Relaxed point defects in Co2AlSi2 (P-3m1)

Each is one defect in a periodic cell, named by the atoms that it adds and removes. Nearby atoms may have rearranged, and its site needn't be the most stable one. Unless it was free, the lattice is the bulk crystal's, which may come from another functional.

One interstitial N atom (Al14Co28NSi28), relaxed in LDA with the lattice free:
71
Lattice="-0.0348 -0.0179 -9.1022 -9.6997 3.3224 -0.0307 -1.9116 10.0489 0.0126" pbc="T T T"
Al -7.764 6.644 -9.11
Co -3.935 2.156 -8.401
Co -9.688 5.538 -8.407
Co -5.821 5.52 -8.38
Co -1.939 5.528 -8.358
Co -7.771 8.887 -8.387
Co -3.924 8.871 -8.386
Co -9.716 12.236 -8.377
Si -2.288 0.885 -7.595
Si -7.672 4.391 -7.536
Si -3.882 4.419 -7.537
Si -9.675 7.85 -7.539
Si -5.843 7.753 -7.537
Si -1.938 7.779 -7.524
Si -7.781 11.107 -7.542
N -0.973 1.636 -6.83
Si -3.979 2.215 -6.155
Si -5.783 5.548 -6.136
Si -1.926 5.554 -6.124
Si -9.364 5.721 -6.097
Si -3.89 8.804 -6.14
Si -7.721 8.902 -6.142
Si -9.682 12.236 -6.142
Co -1.966 1.069 -5.285
Co -3.849 4.419 -5.302
Co -7.717 4.45 -5.29
Co -9.641 7.784 -5.293
Co -5.794 7.768 -5.292
Co -1.926 7.804 -5.29
Co -7.744 11.135 -5.299
Al -9.678 3.319 -4.572
Al -9.682 10.016 -4.566
Al -5.801 10.011 -4.568
Al -5.804 3.311 -4.541
Al -1.9 3.33 -4.542
Al -3.853 6.659 -4.534
Al -7.697 6.681 -4.429
Co -3.859 2.199 -3.847
Co -9.667 5.547 -3.816
Co -5.781 5.535 -3.82
Co -1.914 5.567 -3.815
Co -7.737 8.91 -3.826
Co -3.847 8.911 -3.832
Co -9.667 12.242 -3.832
Si -1.922 1.095 -3.001
Si -7.741 4.412 -2.973
Si -3.854 4.433 -2.98
Si -9.693 7.783 -2.979
Si -5.773 7.798 -2.976
Si -1.909 7.795 -2.969
Si -7.729 11.127 -2.985
Si -3.878 2.212 -1.616
Si -9.696 5.529 -1.589
Si -5.801 5.546 -1.592
Si -1.921 5.556 -1.577
Si -7.757 8.875 -1.601
Si -3.836 8.89 -1.598
Si -9.676 12.24 -1.597
Co -1.951 1.077 -0.773
Co -5.793 7.762 -0.751
Co -7.748 11.138 -0.757
Co -7.759 4.426 -0.742
Co -3.863 4.431 -0.744
Co -9.682 7.762 -0.745
Co -1.916 7.784 -0.73
Al -5.833 9.992 -0.148
Al -5.814 3.313 -0.048
Al -1.94 3.305 -0.018
Al -3.848 6.657 -0.011
Al -9.677 10.014 -0.042
Al -1.93 10.021 -0.003
